Relaxed structures: P6/mmm LaZn5(0001) on Pm-3m NdZn(111)

1 cell of LaZn5(0001) on 1 of NdZn(111), with [2-1-10] along [10-1]; the film is strained by −4.5% and −4.5% in the plane and +3.9% along its normal. The learned potential PET-MAD placed the film on the substrate, for up to three pairs of terminations. DFT then relaxed up to 6 Å on each side of the interface, with the rest of the substrate held and the rest of the film rigid, and the same atoms of each slab alone.

The interface (3 La, 6 Nd and 21 Zn atoms), relaxed in r2SCAN+rVV10:
30
Lattice="5.1646 0 0 -2.5823 4.4727 0 0 0 38.4" pbc="T T F"
Zn -0.007 2.974 7.354
Nd 2.576 1.481 7.848
Zn 2.574 4.463 8.955
Nd -0.006 2.979 10.276
Zn 2.581 1.492 11.182
Nd 0 0 12.387
Zn 0 2.982 13.441
Nd 2.602 1.477 14.574
Zn -2.563 4.459 15.352
Nd 0.034 2.959 16.664
Zn 2.587 1.484 17.877
Nd -2.576 4.465 18.418
Zn -1.277 2.231 20.111
Zn 1.287 2.234 20.094
Zn 0.008 4.456 20.111
Zn 2.574 1.49 22.282
Zn 0.009 2.972 22.288
La 2.583 4.467 22.34
Zn 1.292 2.231 24.462
Zn 3.874 2.23 24.466
Zn 0.002 4.467 24.465
Zn 2.579 1.485 26.626
Zn 0.001 2.977 26.627
La 2.583 4.468 26.624
Zn 1.289 2.23 28.797
Zn 3.872 2.23 28.794
Zn -0.005 4.467 28.797
Zn 2.585 1.49 30.959
Zn 0 2.978 30.962
La 2.583 4.47 30.989

The slab of Pm-3m NdZn(111) alone (6 Nd and 6 Zn atoms), relaxed in r2SCAN+rVV10:
12
Lattice="5.1646 0 0 -2.5823 4.4727 0 0 0 25.6" pbc="T T F"
Zn -0.007 2.974 7.075
Nd 2.576 1.481 7.569
Zn 2.574 4.463 8.676
Nd -0.006 2.979 9.996
Zn 2.581 1.492 10.902
Nd 0 0 12.108
Zn 0 2.982 13.162
Nd 2.59 1.487 14.117
Zn -2.565 4.465 15.251
Nd 0.007 2.981 16.22
Zn 2.553 1.514 17.347
Nd 5.136 0.022 18.289

The strained slab of P6/mmm LaZn5(0001) alone (3 La and 15 Zn atoms), relaxed in r2SCAN+rVV10:
18
Lattice="5.1646 0 0 -2.5823 4.4727 0 0 0 24" pbc="T T F"
Zn -1.281 2.22 6.489
Zn 1.302 2.221 6.457
Zn 0.009 4.457 6.49
Zn 2.608 1.468 8.793
Zn -0.001 2.974 8.793
La -2.57 4.457 8.767
Zn 1.304 2.221 10.94
Zn -1.279 2.221 10.957
Zn 0.013 4.457 10.956
Zn 2.593 1.474 13.112
Zn 0.015 2.966 13.113
La -2.568 4.457 13.109
Zn -1.279 2.219 15.279
Zn 1.302 2.219 15.282
Zn 0.009 4.456 15.282
Zn 2.599 1.479 17.445
Zn 0.014 2.967 17.448
La -2.568 4.459 17.475

The interface (3 La, 6 Nd and 21 Zn atoms), relaxed in r2SCAN+rVV10:
30
Lattice="5.1646 0 0 -2.5823 4.4727 0 0 0 38.4" pbc="T T F"
Nd 2.568 4.455 7.033
Zn -0.013 2.967 8.002
Nd 2.572 1.482 9.123
Zn 2.579 4.471 10.13
Nd -0.003 2.979 11.29
Zn 2.582 1.491 12.387
Nd 0 0 13.441
Zn 0.004 2.979 14.523
Nd 2.587 1.487 15.483
Zn 5.161 0 16.886
Nd -0.006 2.982 18.252
Zn 2.571 1.493 18.351
Zn 1.252 0.747 20.386
Zn 3.872 0.741 20.384
Zn 2.557 3.006 20.386
La -0.02 2.988 22.538
Zn 5.141 0.008 22.579
Zn 2.566 1.495 22.597
Zn 1.27 0.753 24.732
Zn 3.853 0.752 24.729
Zn 2.56 2.987 24.731
Zn 5.143 0.004 26.885
Zn 2.565 1.496 26.886
La -0.019 2.987 26.883
Zn 1.271 0.749 29.053
Zn 3.852 0.749 29.056
Zn 2.559 2.987 29.056
Zn 5.148 0.009 31.218
Zn 2.563 1.497 31.221
La -0.018 2.989 31.248

The slab of Pm-3m NdZn(111) alone (6 Nd and 6 Zn atoms), relaxed in r2SCAN+rVV10:
12
Lattice="5.1646 0 0 -2.5823 4.4727 0 0 0 25.6" pbc="T T F"
Nd 2.568 4.455 7.081
Zn -0.013 2.967 8.049
Nd 2.572 1.482 9.171
Zn 2.579 4.471 10.178
Nd -0.003 2.979 11.337
Zn 2.582 1.491 12.435
Nd 0 0 13.489
Zn 0.003 2.981 14.548
Nd 2.584 1.492 15.525
Zn 5.152 0.011 16.77
Nd -0.014 2.994 17.682
Zn 2.575 1.5 18.426

The interface (3 La, 6 Nd and 21 Zn atoms), relaxed in r2SCAN+rVV10:
30
Lattice="5.1646 0 0 -2.5823 4.4727 0 0 0 38.4" pbc="T T F"
Nd 2.568 4.455 6.878
Zn -0.013 2.967 7.847
Nd 2.572 1.482 8.968
Zn 2.579 4.471 9.975
Nd -0.003 2.979 11.134
Zn 2.582 1.491 12.232
Nd 0 0 13.286
Zn 0.002 2.974 14.287
Nd 2.579 1.495 15.319
Zn -0.014 0.082 16.65
Nd -0.002 3.013 17.54
Zn 2.574 1.376 18.358
La -0.021 0.876 20.524
Zn -0.018 3.883 20.509
Zn 2.563 2.431 20.558
Zn 2.562 0.915 22.706
Zn -1.307 3.156 22.704
Zn 1.268 3.157 22.702
La -0.021 0.93 24.86
Zn 2.553 2.421 24.871
Zn -0.016 3.906 24.877
Zn 2.559 0.925 27.039
Zn -1.315 3.16 27.038
Zn 1.267 3.164 27.039
La -0.024 0.926 29.204
Zn 2.555 2.417 29.185
Zn -0.026 3.908 29.186
Zn 2.554 0.925 31.456
Zn -1.319 3.16 31.46
Zn 1.265 3.164 31.458

The strained slab of P6/mmm LaZn5(0001) alone (3 La and 15 Zn atoms), relaxed in r2SCAN+rVV10:
18
Lattice="5.1646 0 0 -2.5823 4.4727 0 0 0 24" pbc="T T F"
La -0.037 0.918 6.547
Zn 2.549 2.407 6.539
Zn -0.042 3.902 6.538
Zn 2.545 0.918 8.731
Zn -1.328 3.154 8.731
Zn 1.254 3.155 8.72
La -0.037 0.918 10.874
Zn 2.54 2.412 10.89
Zn -0.033 3.897 10.89
Zn 2.546 0.917 13.052
Zn -1.328 3.152 13.051
Zn 1.254 3.156 13.052
La -0.037 0.918 15.216
Zn 2.543 2.409 15.197
Zn -0.039 3.9 15.198
Zn 2.541 0.917 17.469
Zn -1.332 3.152 17.472
Zn 1.252 3.157 17.471
